Relaxed structures from a DFT study of an O vacancy holding one H in amorphous In-Ga-Zn oxide (In:Ga:Zn = 5:1:6)

They can include metastable forms and reference structures, such as a clean host or a free molecule. Learned potentials proposed many of the starting structures, and made any amorphous part.

A periodic cell (Ga6HIn30O89Zn36, charge +1), relaxed in r2SCAN:
162
Lattice="12.7547 0 0 0 12.7547 0 0 0 12.7547" pbc="T T T"
In 1.288 11.616 0.021
O 7.322 0.77 0.115
Zn 12.477 8.427 0.088
In 8.811 2.318 0.214
Zn 4.89 10.123 0.182
O 1.991 1.031 0.269
O 0.909 4.285 0.512
Zn 10.294 6.06 0.496
Zn 9.824 9.495 0.629
O 6.933 3.31 0.729
In 11.774 3.377 0.778
O 3.239 11.309 1.001
Zn 3.019 4.562 1.514
In 6.398 5.192 1.463
O 6.906 7.342 1.505
O 6.278 10.092 1.547
O 9.195 11.204 1.516
O 4.713 1.254 1.609
O 9.942 7.748 1.64
O 12.676 11.995 1.63
Zn 0.499 5.758 1.768
O 0.351 7.748 1.801
O 3.568 8.671 1.822
In 10.6 0.207 1.963
In 6.737 1.142 2.065
In 1.196 1.275 2.19
O 11.994 1.921 2.18
O 11.45 5.121 2.161
O 8.924 1.692 2.317
O 4.726 4.809 2.642
Ga 3.222 10.458 2.578
O 2.341 2.922 2.749
In 5.505 8.514 2.735
O 8.088 5.053 2.75
Zn 7.812 10.52 2.796
O 2.09 5.702 2.87
In 8.405 7.084 3.081
In 11.47 7.904 3.142
In 4.361 2.628 3.34
In 1.967 7.757 3.281
O 7.047 12.23 3.391
O 6.413 2.494 3.641
O 1.813 9.884 3.607
O 11.216 9.884 3.645
In 0.14 11.17 3.567
In 8.348 3.222 3.749
O 1.652 12.665 3.672
H 10.917 12.619 3.832
O 4.533 10.445 3.87
Ga 11.226 4.889 4.021
O 8.177 9.027 4.043
O 6.251 7.036 4.086
Zn 1.716 4.124 4.171
O 10.232 6.554 4.272
Zn 5.373 12.14 4.45
O 10.162 3.585 4.628
In 4.528 5.789 4.624
O 0.263 7.636 4.633
O 3.594 7.696 4.589
O 4.2 0.952 4.674
Zn 8.115 0.126 4.808
O 0.087 4.732 4.904
O 3.565 3.993 5.007
Zn 9.692 9.906 4.966
Ga 2.518 0.408 5.193
O 8.31 1.846 5.571
In 3.438 9.608 5.611
Zn 11.049 12.364 5.615
Zn 12.605 9.239 5.707
O 12.634 11.255 5.713
O 9.216 11.622 5.806
In 6.585 7.834 5.979
O 1.79 1.839 6.066
Zn 0.432 6.279 6.079
Zn 10.067 2.441 6.234
Zn 10.039 7.068 6.178
O 6.289 12.506 6.22
O 10.734 8.907 6.31
O 5.463 9.496 6.282
O 2.99 11.702 6.315
Zn 3.387 2.838 6.556
O 1.613 9.275 6.642
O 5.088 6.395 6.727
O 11.25 1.066 6.82
O 8.196 6.859 6.85
In 6.629 1.806 6.901
O 6.505 3.854 6.921
O 11.5 6.237 7.093
Zn 0.306 1.817 7.298
Zn 8.138 4.829 7.288
Zn 1.227 11.235 7.312
Zn 7.852 11.729 7.283
Zn 4.538 12.426 7.271
O 9.699 3.806 7.544
O 1.72 6.508 7.6
Zn 3.561 7.134 7.746
O 4.605 1.576 7.767
Ga 11.217 4.698 7.971
O 0 3.619 8.174
O 3.44 3.908 8.15
Zn 10.88 8.985 8.188
Zn 5.742 9.805 8.181
O 0.567 0.083 8.29
Zn 1.136 8.33 8.31
O 7.616 10.18 8.334
In 5.439 4.931 8.377
O 7.468 0.652 8.507
Zn 11.337 12.595 8.483
Zn 1.752 4.766 8.566
O 4.02 8.858 8.621
Zn 8.005 7.221 8.928
O 4.832 11.437 8.932
O 10.776 10.794 9.111
O 7.56 5.338 9.158
O 1.382 10.26 9.158
Ga 3.983 2.403 9.368
O 9.62 8.128 9.428
O 12.315 8.248 9.403
O 4.229 6.291 9.518
O 10.668 1.141 9.771
O 10.897 5.037 9.825
Zn 1.535 0.195 9.938
Zn 8.786 1.089 9.877
O 2.34 1.955 10.03
In 3.279 10.344 10.014
O 5.087 3.764 10.146
In 8.829 10.009 10.072
In 6.22 12.467 10.082
Zn 12.357 3.685 10.154
Zn 4.977 7.946 10.152
O 6.839 8.181 10.161
Zn 10.989 7.077 10.44
In 12.415 10.161 10.448
O 1.397 4.591 10.484
In 8.957 4.626 10.646
O 8.21 11.973 10.694
O 4.976 1.27 10.826
O 8.109 2.708 10.896
O 2.759 11.996 11.155
O 12.726 12.223 11.175
Ga 11.517 0.847 11.354
In 4.051 5.389 11.394
O 4.115 9.058 11.525
O 12.475 2.441 11.615
In 6.037 2.831 11.734
Zn 0.885 5.851 11.826
O 9.02 6.399 11.763
In 1.886 2.863 11.871
O 11.146 9.535 12.001
O 5.614 11.614 11.962
O 11.934 6.642 12.13
In 7.318 7.544 12.135
O 8.261 9.502 12.117
O 5.929 5.852 12.222
O 1.211 9.564 12.174
O 2.601 6.484 12.462
In 4.06 0.296 12.623
O 3.718 3.696 12.608
O 10.025 4.028 12.647
O 10.351 0.862 12.741
Zn 2.693 8.361 12.721
In 7.653 11.471 12.732

A periodic cell (Ga6HIn30O89Zn36, charge +1), relaxed in HSE06:
162
Lattice="12.7547 0 0 0 12.7547 0 0 0 12.7547" pbc="T T T"
In 1.303 11.606 0.029
O 7.339 0.804 0.107
Zn 12.501 8.427 0.088
In 8.831 2.342 0.225
Zn 4.897 10.164 0.169
O 1.999 1.026 0.272
O 0.903 4.296 0.513
Zn 10.322 6.078 0.471
Zn 9.827 9.505 0.608
O 6.96 3.364 0.671
In 11.787 3.39 0.785
O 3.255 11.302 1.02
Zn 3.011 4.553 1.519
In 6.391 5.201 1.462
O 6.944 7.345 1.501
O 6.279 10.097 1.535
O 9.192 11.224 1.485
O 4.736 1.273 1.57
O 9.967 7.756 1.631
O 12.69 11.99 1.625
Zn 0.505 5.759 1.782
O 0.351 7.742 1.817
O 3.588 8.635 1.864
In 10.612 0.221 1.953
In 6.744 1.142 2.052
In 1.202 1.272 2.181
O 12.009 1.917 2.151
O 11.457 5.117 2.167
O 8.923 1.71 2.306
O 4.724 4.81 2.633
Ga 3.241 10.418 2.579
O 2.347 2.91 2.749
In 5.553 8.521 2.689
O 8.043 5.076 2.788
Zn 7.817 10.539 2.766
O 2.099 5.708 2.881
In 8.43 7.092 3.055
In 11.472 7.913 3.14
In 4.365 2.624 3.325
In 1.944 7.755 3.313
O 7.038 12.242 3.375
O 6.415 2.511 3.589
O 1.806 9.886 3.583
In 0.147 11.176 3.554
In 8.341 3.23 3.732
O 11.236 9.883 3.651
O 1.614 12.696 3.686
H 10.887 12.617 3.793
O 4.53 10.415 3.889
Ga 11.225 4.891 4.02
O 8.195 9.025 3.979
O 6.169 7.07 4.078
Zn 1.718 4.113 4.17
O 10.233 6.561 4.258
Zn 5.368 12.128 4.441
O 4.197 0.942 4.632
O 10.151 3.584 4.6
In 4.468 5.799 4.593
O 0.24 7.642 4.639
O 3.469 7.648 4.713
Zn 8.098 0.133 4.806
O 0.086 4.738 4.895
O 3.574 3.985 4.997
Zn 9.683 9.895 4.95
Ga 2.523 0.415 5.182
O 8.284 1.857 5.561
In 3.427 9.597 5.623
Zn 11.037 12.357 5.621
Zn 12.585 9.255 5.694
O 12.624 11.267 5.691
O 9.201 11.618 5.786
In 6.522 7.762 5.993
O 1.811 1.836 6.077
Zn 0.42 6.282 6.086
Zn 10.053 2.444 6.213
Zn 10.027 7.072 6.17
O 6.286 12.506 6.218
O 10.714 8.912 6.314
O 5.438 9.434 6.312
O 2.998 11.707 6.299
Zn 3.4 2.849 6.564
O 1.594 9.305 6.648
O 5.075 6.337 6.73
O 11.241 1.069 6.81
O 8.172 6.861 6.844
In 6.641 1.791 6.928
O 6.51 3.823 6.977
O 11.482 6.231 7.088
Zn 0.303 1.813 7.28
Zn 8.132 4.825 7.309
Zn 1.229 11.246 7.302
Zn 7.847 11.713 7.272
Zn 4.533 12.427 7.277
O 9.705 3.813 7.52
O 1.711 6.509 7.62
O 4.615 1.573 7.774
Zn 3.567 7.098 7.756
Ga 11.214 4.694 7.966
O 12.743 3.615 8.168
O 3.445 3.894 8.175
Zn 10.867 9.006 8.193
Zn 5.721 9.786 8.196
O 0.574 0.086 8.292
Zn 1.151 8.345 8.315
In 5.442 4.906 8.404
O 7.587 10.211 8.377
O 7.47 0.642 8.514
Zn 11.353 12.612 8.498
Zn 1.751 4.759 8.579
O 3.995 8.831 8.654
Zn 8.002 7.224 8.939
O 4.816 11.424 8.937
O 10.774 10.804 9.125
O 7.571 5.338 9.175
O 1.383 10.275 9.181
Ga 3.996 2.393 9.381
O 9.614 8.141 9.437
O 12.314 8.276 9.39
O 4.245 6.258 9.537
O 10.679 1.135 9.792
O 10.886 5.033 9.816
Zn 8.795 1.084 9.884
Zn 1.539 0.19 9.952
In 3.271 10.333 10.028
O 2.367 1.937 10.06
Zn 12.341 3.67 10.149
In 8.831 10.019 10.069
In 6.221 12.438 10.062
O 5.11 3.742 10.171
Zn 4.957 7.926 10.178
O 6.82 8.167 10.168
Zn 11.017 7.081 10.409
O 1.365 4.566 10.482
In 12.413 10.17 10.451
In 8.965 4.636 10.653
O 8.208 11.978 10.688
O 5.001 1.25 10.815
O 8.149 2.715 10.893
O 2.772 11.984 11.172
O 12.736 12.221 11.19
Ga 11.528 0.845 11.373
In 4.075 5.371 11.415
O 4.123 9.077 11.536
O 12.478 2.438 11.627
In 6.099 2.77 11.707
Zn 0.902 5.845 11.816
O 9.002 6.384 11.776
In 1.877 2.864 11.872
O 11.177 9.552 12.012
O 5.644 11.646 11.969
O 11.95 6.655 12.108
In 7.329 7.554 12.129
O 8.261 9.518 12.099
O 1.233 9.566 12.194
O 5.893 5.929 12.264
O 2.611 6.494 12.423
In 4.058 0.302 12.616
O 3.68 3.704 12.605
O 10.05 4.03 12.649
O 10.346 0.864 12.743
Zn 2.721 8.357 12.737
In 7.68 11.504 12.708

A periodic cell (Ga6HIn30O89Zn36, net moment 1 μB), relaxed in r2SCAN:
162
Lattice="12.7547 0 0 0 12.7547 0 0 0 12.7547" pbc="T T T"
Zn 12.527 8.444 0.037
In 1.251 11.637 0.001
O 7.341 0.656 0.175
In 8.795 2.246 0.179
O 2.035 1.1 0.272
Zn 4.671 10.145 0.402
O 0.898 4.308 0.471
Zn 9.816 9.456 0.55
Zn 10.253 5.957 0.637
O 6.924 3.248 0.708
In 11.792 3.345 0.767
O 3.127 11.339 1.099
In 6.438 5.153 1.42
O 6.877 7.32 1.446
Zn 2.993 4.561 1.501
O 9.229 11.119 1.48
O 12.709 12.172 1.535
O 9.988 7.797 1.647
O 3.61 8.582 1.595
O 6.29 10.067 1.6
O 4.745 1.163 1.727
Zn 0.501 5.835 1.691
In 10.688 0.096 1.841
O 0.369 7.828 1.755
In 6.795 1.101 2.118
O 11.478 5.113 2.117
In 1.139 1.215 2.186
O 11.945 1.943 2.242
O 8.971 1.686 2.264
O 8.249 5.066 2.545
O 4.746 4.819 2.575
O 2.322 2.913 2.734
In 5.402 8.44 2.678
O 2.094 5.764 2.802
Zn 7.792 10.515 2.822
Ga 2.905 11.155 2.904
In 8.412 7.104 3.01
In 2.107 7.881 3.083
In 11.535 8.06 3.148
In 4.386 2.669 3.291
O 7.248 12.265 3.513
O 6.469 2.606 3.566
In 8.417 3.243 3.64
O 2.04 12.68 3.579
O 1.911 9.882 3.796
H 10.312 12.674 3.814
O 11.343 9.948 3.918
O 4.464 10.78 3.854
Ga 11.269 4.935 3.971
O 6.4 6.932 4.039
Zn 1.722 4.173 4.127
O 8.155 8.998 4.064
O 10.282 6.597 4.194
O 3.891 7.804 4.282
O 0.39 7.691 4.538
Zn 5.54 12.247 4.514
O 10.175 3.651 4.578
In 4.609 5.807 4.553
Zn 8.683 0.078 4.694
O 4.388 1.165 4.819
O 3.58 4.074 4.947
O 0.098 4.793 4.899
Zn 9.698 9.843 4.906
In 11.978 12.681 4.953
Zn 0.319 9.639 5.084
Ga 2.699 0.522 5.182
O 8.376 1.784 5.514
In 3.523 9.693 5.47
O 1.837 1.951 5.922
In 6.635 7.861 5.886
Zn 0.459 6.41 5.994
Zn 9.914 7.028 6.03
O 9.276 11.486 6.006
Zn 10.111 2.461 6.147
O 5.501 9.503 6.232
O 12.42 11.132 6.281
O 2.997 11.824 6.332
O 6.223 12.476 6.323
Zn 3.506 2.885 6.475
O 10.435 8.841 6.528
O 1.776 9.327 6.547
O 11.426 1.157 6.617
O 5.092 6.431 6.662
In 6.661 1.76 6.819
O 8.15 6.793 6.841
O 6.504 3.816 6.894
O 11.457 6.307 7.086
Zn 10.71 10.642 7.166
Zn 0.456 1.978 7.257
Zn 8.136 4.768 7.288
Zn 7.766 11.716 7.266
O 9.749 3.823 7.445
Zn 1.339 11.31 7.365
Zn 4.517 12.461 7.362
O 1.738 6.559 7.516
Zn 3.586 7.186 7.692
O 4.616 1.615 7.778
Ga 11.225 4.72 7.967
O 0.043 3.703 8.119
O 3.439 3.943 8.085
Zn 11.13 7.997 8.15
Zn 5.72 9.817 8.144
Zn 1.255 8.468 8.192
O 0.671 0.275 8.279
In 5.439 4.95 8.317
O 7.604 10.134 8.31
Zn 11.468 0.116 8.388
O 7.442 0.653 8.522
Zn 1.776 4.849 8.514
O 4.012 8.892 8.611
Zn 8.004 7.192 8.882
O 4.857 11.446 8.983
O 1.444 10.383 9.122
O 10.766 10.987 9.063
O 7.605 5.293 9.16
Ga 3.971 2.448 9.33
O 9.642 8.09 9.438
O 12.527 8.235 9.406
O 4.243 6.314 9.459
O 10.661 1.246 9.72
O 10.909 4.955 9.805
Zn 8.778 1.058 9.856
Zn 1.576 0.229 9.958
O 2.361 1.996 10.029
In 8.858 10.02 9.989
Zn 12.381 3.669 10.121
O 5.064 3.797 10.091
Zn 4.959 7.979 10.132
O 6.833 8.107 10.121
In 3.312 10.382 10.059
In 6.204 12.495 10.163
In 12.414 10.171 10.312
O 1.412 4.592 10.426
In 9.016 4.602 10.657
O 8.186 11.937 10.705
O 4.983 1.303 10.892
O 8.101 2.691 10.887
Zn 10.686 7.379 10.911
O 12.701 12.205 11.093
O 2.754 12.026 11.192
Ga 11.528 0.854 11.29
In 4.024 5.421 11.344
O 4.138 9.089 11.514
O 12.501 2.425 11.591
In 6.027 2.934 11.686
Zn 0.807 5.854 11.71
O 9.047 6.397 11.822
O 11.071 9.333 11.791
In 1.907 2.891 11.872
O 8.259 9.451 12.046
O 5.526 11.558 12.029
In 7.274 7.513 12.095
O 1.165 9.606 12.059
O 5.958 5.754 12.155
O 11.905 6.619 12.222
O 2.524 6.513 12.301
O 3.737 3.74 12.594
O 10.022 3.976 12.639
Zn 2.662 8.371 12.613
In 4.059 0.314 12.686
O 10.355 0.832 12.661
In 7.565 11.354 12.75

A periodic cell (Ga6HIn30O89Zn36, net moment 1 μB), relaxed in HSE06:
162
Lattice="12.7547 0 0 0 12.7547 0 0 0 12.7547" pbc="T T T"
Zn 12.541 8.448 0.044
In 1.261 11.632 0
O 7.357 0.681 0.17
In 8.811 2.261 0.192
O 2.046 1.107 0.268
Zn 4.679 10.165 0.411
O 0.89 4.319 0.463
Zn 10.282 5.97 0.633
Zn 9.809 9.463 0.556
O 6.943 3.287 0.653
In 11.804 3.356 0.767
O 3.126 11.345 1.109
In 6.438 5.153 1.41
O 6.898 7.312 1.446
Zn 2.989 4.545 1.51
O 9.208 11.129 1.467
O 12.714 12.178 1.514
O 3.599 8.556 1.601
O 6.26 10.027 1.624
O 4.765 1.18 1.699
Zn 0.504 5.837 1.695
O 9.998 7.799 1.655
In 10.705 0.104 1.836
O 0.361 7.824 1.769
In 6.802 1.098 2.106
O 11.485 5.111 2.121
In 1.15 1.212 2.168
O 11.967 1.94 2.212
O 8.967 1.697 2.26
O 4.755 4.82 2.567
O 8.22 5.076 2.568
In 5.394 8.39 2.648
O 2.332 2.903 2.733
O 2.099 5.766 2.801
Zn 7.765 10.508 2.808
Ga 2.895 11.167 2.912
In 8.414 7.107 3.004
In 2.102 7.88 3.084
In 11.537 8.049 3.16
In 4.395 2.667 3.277
O 6.474 2.612 3.522
O 7.232 12.27 3.497
In 8.411 3.246 3.622
O 2.027 12.692 3.574
O 1.914 9.876 3.784
H 10.334 12.651 3.777
O 11.343 9.925 3.923
O 4.434 10.819 3.885
Ga 11.265 4.93 3.97
O 6.383 6.935 4.035
O 8.168 8.99 4.037
Zn 1.728 4.165 4.127
O 10.281 6.591 4.197
O 3.886 7.798 4.272
O 10.173 3.632 4.538
In 4.594 5.809 4.532
O 0.394 7.689 4.541
Zn 5.535 12.274 4.516
Zn 8.651 0.077 4.697
O 4.379 1.182 4.803
O 3.593 4.08 4.936
O 0.096 4.796 4.888
Zn 9.693 9.831 4.907
In 11.97 12.675 4.964
Zn 0.327 9.642 5.076
Ga 2.696 0.534 5.172
O 8.356 1.785 5.516
In 3.522 9.696 5.455
O 1.848 1.964 5.919
In 6.598 7.815 5.892
Zn 0.45 6.407 5.998
Zn 9.905 7.026 6.034
O 9.269 11.485 5.996
Zn 10.101 2.461 6.123
O 5.48 9.454 6.244
O 12.415 11.133 6.284
O 2.991 11.85 6.33
O 6.221 12.488 6.33
Zn 3.518 2.894 6.473
O 10.412 8.836 6.539
O 1.795 9.343 6.542
O 11.416 1.154 6.608
O 5.084 6.395 6.656
O 8.131 6.799 6.848
In 6.679 1.752 6.859
O 6.511 3.795 6.944
O 11.449 6.309 7.098
Zn 0.451 1.974 7.233
Zn 10.707 10.633 7.161
Zn 8.133 4.771 7.313
Zn 7.761 11.707 7.262
O 9.757 3.845 7.396
Zn 1.341 11.32 7.362
Zn 4.51 12.473 7.364
O 1.74 6.562 7.526
Zn 3.598 7.157 7.71
O 4.625 1.621 7.787
Ga 11.225 4.713 7.963
O 0.037 3.698 8.103
O 3.444 3.938 8.097
Zn 5.692 9.812 8.143
Zn 11.116 7.989 8.163
Zn 1.278 8.485 8.192
O 0.673 0.287 8.282
In 5.441 4.931 8.336
O 7.571 10.157 8.344
Zn 11.478 0.122 8.398
O 7.443 0.646 8.538
Zn 1.769 4.84 8.517
O 3.994 8.871 8.641
Zn 7.997 7.191 8.902
O 4.839 11.442 8.985
O 1.449 10.406 9.131
O 10.761 10.985 9.061
O 7.62 5.29 9.183
Ga 3.972 2.45 9.332
O 12.529 8.275 9.384
O 4.274 6.291 9.474
O 9.632 8.106 9.452
O 10.669 1.232 9.739
O 10.896 4.907 9.795
Zn 8.786 1.051 9.87
Zn 1.575 0.23 9.967
In 8.849 10.028 9.984
O 2.385 1.985 10.056
Zn 12.37 3.632 10.108
O 5.08 3.778 10.109
O 6.825 8.1 10.141
In 3.304 10.381 10.066
Zn 4.95 7.974 10.156
In 6.199 12.465 10.155
In 12.414 10.179 10.31
O 1.378 4.563 10.416
In 9.03 4.608 10.672
O 8.178 11.936 10.702
O 5.005 1.279 10.889
O 8.136 2.696 10.889
Zn 10.663 7.432 10.95
O 12.703 12.198 11.1
O 2.761 12.021 11.203
Ga 11.532 0.845 11.308
In 4.048 5.412 11.362
O 4.144 9.119 11.52
O 12.502 2.413 11.605
In 6.077 2.875 11.652
Zn 0.811 5.853 11.685
O 9.046 6.399 11.829
O 11.082 9.346 11.804
In 1.901 2.898 11.871
O 8.258 9.466 12.04
In 7.286 7.523 12.102
O 1.167 9.613 12.064
O 5.553 11.577 12.051
O 5.935 5.82 12.183
O 2.527 6.532 12.227
O 11.913 6.632 12.211
O 3.706 3.755 12.59
O 10.037 3.977 12.649
Zn 2.678 8.374 12.607
In 4.058 0.317 12.682
O 10.347 0.826 12.667
In 7.591 11.383 12.734

A periodic cell (Ga6HIn30O89Zn36, charge -1), relaxed in r2SCAN:
162
Lattice="12.7547 0 0 0 12.7547 0 0 0 12.7547" pbc="T T T"
In 7.59 11.42 0.006
O 7.312 0.744 0.141
Zn 12.474 8.403 0.107
In 1.299 11.574 0.07
In 8.798 2.317 0.174
O 2.016 1.049 0.277
Zn 4.757 10.11 0.347
O 0.891 4.295 0.522
Zn 10.302 6.077 0.459
Zn 9.805 9.478 0.637
O 6.921 3.326 0.677
In 11.762 3.356 0.78
O 3.234 11.328 1.063
In 6.413 5.201 1.434
Zn 3.039 4.675 1.477
O 6.883 7.345 1.486
O 9.148 11.163 1.497
O 9.959 7.739 1.645
O 6.247 10.084 1.643
O 4.72 1.19 1.694
O 3.576 8.597 1.705
O 12.745 12.068 1.706
O 0.324 7.71 1.802
In 10.582 0.212 1.943
Zn 0.511 5.728 1.856
In 6.767 1.156 2.095
O 11.449 5.087 2.144
In 1.203 1.28 2.188
O 11.998 1.925 2.217
O 8.913 1.814 2.251
O 4.729 4.832 2.601
O 2.344 2.945 2.734
O 8.123 5.069 2.694
In 5.385 8.48 2.739
Zn 7.78 10.516 2.846
O 2.14 5.79 2.887
Ga 3.07 11.11 2.853
In 8.396 7.104 3.056
In 2.019 7.928 3.16
In 11.482 7.908 3.188
In 4.366 2.661 3.326
O 7.165 12.292 3.46
O 2.157 12.671 3.504
O 6.42 2.588 3.594
O 1.757 10.012 3.574
In 8.359 3.264 3.742
H 10.147 12.687 3.682
O 11.241 9.85 3.759
In 0.062 11.36 3.753
O 4.476 10.685 3.946
Ga 11.219 4.87 4.008
Zn 1.74 4.157 4.147
O 6.291 6.99 4.057
O 8.154 9.011 4.088
O 10.235 6.515 4.25
O 3.75 7.831 4.395
Zn 8.665 0.129 4.555
In 4.511 5.835 4.564
O 0.339 7.682 4.632
Zn 5.541 12.233 4.551
O 10.167 3.572 4.654
O 4.344 1.113 4.845
O 0.102 4.749 4.846
O 3.569 4.045 4.989
Zn 9.681 9.878 5.025
Ga 2.65 0.458 5.213
O 8.33 1.779 5.505
In 3.501 9.656 5.595
Zn 12.569 9.216 5.759
Zn 11.395 12.144 5.771
In 6.629 7.816 5.931
O 9.348 11.611 5.875
O 1.8 1.87 5.985
Zn 0.446 6.294 6.04
Zn 10.092 2.328 6.211
Zn 10.01 6.948 6.195
O 10.616 8.742 6.291
O 5.51 9.471 6.265
O 2.953 11.75 6.363
O 6.242 12.429 6.354
Zn 3.452 2.83 6.509
O 1.738 9.236 6.606
O 5.06 6.401 6.678
O 11.333 1.016 6.803
In 6.649 1.726 6.835
O 8.161 6.751 6.836
O 6.509 3.785 6.909
O 12.202 10.77 6.941
O 11.515 6.116 7.031
Zn 7.921 11.738 7.227
Zn 0.363 1.79 7.294
Zn 8.154 4.729 7.298
Zn 4.511 12.416 7.356
O 9.712 3.693 7.546
Zn 1.289 11.193 7.468
O 1.733 6.503 7.578
Zn 3.568 7.174 7.735
O 4.606 1.57 7.791
Ga 11.23 4.604 7.937
O 3.438 3.9 8.116
Zn 10.932 9.245 8.101
O 0.041 3.584 8.173
Zn 5.782 9.819 8.161
In 5.435 4.924 8.316
Zn 1.165 8.358 8.275
O 7.635 10.223 8.34
O 0.668 0.153 8.373
O 7.488 0.655 8.516
Zn 1.759 4.771 8.546
Zn 11.439 12.497 8.481
O 4.08 8.863 8.627
Zn 8.071 7.183 8.902
O 4.845 11.421 8.988
O 7.58 5.301 9.144
O 1.461 10.217 9.24
O 12.335 8.29 9.337
O 10.717 10.822 9.324
Ga 3.986 2.408 9.354
O 9.666 8.138 9.353
O 4.25 6.288 9.482
Zn 8.834 1.039 9.847
O 10.713 1.097 9.75
O 10.916 5.01 9.783
Zn 1.595 0.204 10.019
O 2.377 1.976 10.078
Zn 12.387 3.664 10.145
O 5.092 3.767 10.108
Zn 5.023 7.935 10.14
O 6.886 8.151 10.12
In 8.82 9.978 10.083
In 3.344 10.32 10.09
In 6.243 12.458 10.109
Zn 11.053 7.08 10.296
O 1.409 4.599 10.476
In 12.436 10.133 10.486
In 8.985 4.615 10.635
O 8.191 11.956 10.736
O 4.996 1.26 10.849
O 8.13 2.686 10.867
O 2.783 11.977 11.216
O 0.006 12.203 11.223
Ga 11.545 0.824 11.341
In 4.043 5.378 11.349
O 4.171 9.015 11.55
O 12.493 2.43 11.617
In 6.057 2.847 11.681
Zn 0.856 5.836 11.835
O 8.979 6.365 11.774
In 1.9 2.879 11.904
O 11.911 6.657 12.05
O 5.571 11.553 12.007
In 7.295 7.534 12.122
O 8.246 9.466 12.118
O 11.186 9.57 12.081
O 5.906 5.855 12.191
O 1.229 9.532 12.183
O 2.592 6.425 12.455
O 3.734 3.71 12.609
O 10.044 4.017 12.604
In 4.082 0.294 12.655
O 10.379 0.881 12.737
Zn 2.711 8.31 12.704

A periodic cell (Ga6HIn30O89Zn36, charge -1), relaxed in HSE06:
162
Lattice="12.7547 0 0 0 12.7547 0 0 0 12.7547" pbc="T T T"
O 7.33 0.803 0.12
Zn 12.494 8.405 0.11
In 1.317 11.571 0.069
In 8.83 2.351 0.186
O 2.028 1.053 0.272
Zn 4.788 10.149 0.341
Zn 10.321 6.099 0.446
O 0.891 4.312 0.519
O 6.96 3.395 0.597
Zn 9.8 9.484 0.623
In 11.785 3.378 0.786
O 3.247 11.332 1.07
In 6.409 5.21 1.426
Zn 3.026 4.632 1.506
O 6.905 7.342 1.491
O 9.129 11.176 1.471
O 9.973 7.747 1.648
O 4.744 1.217 1.653
O 3.552 8.556 1.742
O 6.204 10.045 1.677
O 0.004 12.073 1.692
O 0.32 7.708 1.816
In 10.598 0.241 1.937
Zn 0.52 5.737 1.86
In 6.775 1.157 2.076
In 1.218 1.269 2.173
O 8.911 1.829 2.245
O 12.023 1.923 2.186
O 11.462 5.085 2.155
O 4.735 4.83 2.597
O 2.351 2.926 2.741
O 8.089 5.087 2.722
In 5.374 8.432 2.71
Zn 7.754 10.512 2.811
O 2.144 5.781 2.901
Ga 3.063 11.099 2.856
In 8.402 7.114 3.045
In 2.002 7.924 3.184
In 11.483 7.901 3.192
In 4.374 2.655 3.319
O 7.146 12.3 3.431
O 6.425 2.601 3.537
O 1.734 10.013 3.54
O 2.163 12.676 3.494
H 10.15 12.658 3.641
In 8.352 3.274 3.726
In 0.067 11.37 3.729
O 11.282 9.825 3.805
Ga 11.22 4.87 4.011
O 8.18 9.012 4.032
O 4.441 10.698 3.983
O 6.249 6.999 4.058
Zn 1.738 4.136 4.159
O 10.236 6.515 4.245
O 3.707 7.816 4.434
Zn 8.632 0.133 4.545
In 4.469 5.833 4.54
Zn 5.535 12.239 4.546
O 10.16 3.565 4.62
O 0.332 7.676 4.637
O 4.343 1.119 4.826
O 0.098 4.743 4.851
O 3.578 4.037 4.983
Zn 9.67 9.869 5.017
Ga 2.655 0.459 5.203
O 8.308 1.788 5.493
In 3.493 9.652 5.604
Zn 12.531 9.248 5.73
O 9.327 11.613 5.845
Zn 11.398 12.152 5.75
O 1.813 1.869 5.98
Zn 0.431 6.296 6.047
In 6.561 7.741 5.955
Zn 10.083 2.331 6.188
Zn 9.997 6.96 6.192
O 10.594 8.751 6.306
O 5.487 9.413 6.298
O 2.953 11.762 6.36
O 6.239 12.433 6.352
Zn 3.461 2.831 6.517
O 1.72 9.267 6.595
O 5.041 6.346 6.682
O 11.328 1.021 6.787
O 8.139 6.754 6.842
In 6.664 1.714 6.861
O 6.512 3.759 6.959
O 11.498 6.116 7.032
O 12.173 10.79 6.965
Zn 7.913 11.717 7.212
Zn 0.357 1.784 7.275
Zn 8.148 4.727 7.322
Zn 4.508 12.419 7.359
O 9.718 3.702 7.517
Zn 1.276 11.196 7.463
O 1.729 6.506 7.596
O 4.616 1.569 7.799
Zn 3.577 7.13 7.767
Ga 11.226 4.603 7.931
O 3.445 3.886 8.138
Zn 10.94 9.265 8.107
O 0.027 3.581 8.164
Zn 5.76 9.794 8.183
In 5.439 4.893 8.347
Zn 1.175 8.377 8.269
O 0.684 0.163 8.373
O 7.602 10.26 8.391
O 7.49 0.652 8.523
Zn 11.462 12.487 8.473
Zn 1.755 4.76 8.554
O 4.054 8.832 8.667
Zn 8.062 7.186 8.919
O 4.828 11.407 8.992
O 7.589 5.297 9.164
O 12.34 8.314 9.332
O 1.458 10.232 9.253
Ga 4.001 2.398 9.368
O 9.657 8.143 9.368
O 10.716 10.821 9.353
O 4.275 6.251 9.504
Zn 8.855 1.035 9.841
O 10.736 1.077 9.757
O 10.903 5.007 9.775
Zn 1.597 0.205 10.03
O 2.407 1.962 10.107
Zn 12.364 3.641 10.137
O 5.115 3.74 10.14
O 6.864 8.14 10.131
In 8.829 9.982 10.082
In 3.331 10.312 10.096
In 6.25 12.42 10.082
Zn 4.999 7.915 10.182
Zn 11.076 7.086 10.269
O 1.367 4.567 10.468
In 12.436 10.137 10.498
In 8.993 4.632 10.647
O 8.198 11.969 10.723
O 5.025 1.23 10.833
O 8.191 2.691 10.857
O 2.801 11.971 11.225
O 0.019 12.202 11.235
Ga 11.552 0.817 11.354
In 4.065 5.36 11.379
O 12.491 2.425 11.629
In 6.144 2.765 11.638
O 4.182 9.055 11.564
Zn 0.863 5.838 11.809
O 8.95 6.349 11.802
In 1.889 2.885 11.899
O 11.918 6.671 12.033
O 5.62 11.588 12.028
In 7.299 7.552 12.127
O 8.238 9.488 12.104
O 11.209 9.587 12.102
O 5.862 5.944 12.23
O 1.238 9.544 12.189
O 2.587 6.465 12.365
In 4.084 0.3 12.644
O 3.686 3.725 12.618
O 10.078 4.024 12.607
O 10.37 0.873 12.735
Zn 2.735 8.323 12.717
In 7.642 11.479 12.725
